Relaxed crystal structures

Ba3SbN (Pm-3m), relaxed in r2SCAN+rVV10:
{"group": "Pm-3m", "cell": {"a": 5.479}, "sites": [["Ba", "3c", 0, 0.5, 0.5], ["Sb", "1a", 0, 0, 0], ["N", "1b", 0.5, 0.5, 0.5]]}

Sr3CTe (Pm-3m), relaxed in r2SCAN+rVV10:
{"group": "Pm-3m", "cell": {"a": 5.338}, "sites": [["Sr", "3c", 0, 0.5, 0.5], ["Te", "1a", 0, 0, 0], ["C", "1b", 0.5, 0.5, 0.5]]}

Ba3SiO (Pm-3m), relaxed in r2SCAN+rVV10:
{"group": "Pm-3m", "cell": {"a": 5.336}, "sites": [["Ba", "3c", 0, 0.5, 0.5], ["Si", "1a", 0, 0, 0], ["O", "1b", 0.5, 0.5, 0.5]]}

Ca3SbP (Pm-3m), relaxed in r2SCAN+rVV10:
{"group": "Pm-3m", "cell": {"a": 5.353}, "sites": [["Ca", "3c", 0, 0.5, 0.5], ["Sb", "1a", 0, 0, 0], ["P", "1b", 0.5, 0.5, 0.5]]}

BaZrSe3 (Pm-3m), relaxed in r2SCAN+rVV10:
{"group": "Pm-3m", "cell": {"a": 5.238}, "sites": [["Se", "3c", 0, 0.5, 0.5], ["Ba", "1a", 0, 0, 0], ["Zr", "1b", 0.5, 0.5, 0.5]]}

Ba3PN (Pm-3m), relaxed in r2SCAN+rVV10:
{"group": "Pm-3m", "cell": {"a": 5.35}, "sites": [["Ba", "3c", 0, 0.5, 0.5], ["P", "1a", 0, 0, 0], ["N", "1b", 0.5, 0.5, 0.5]]}
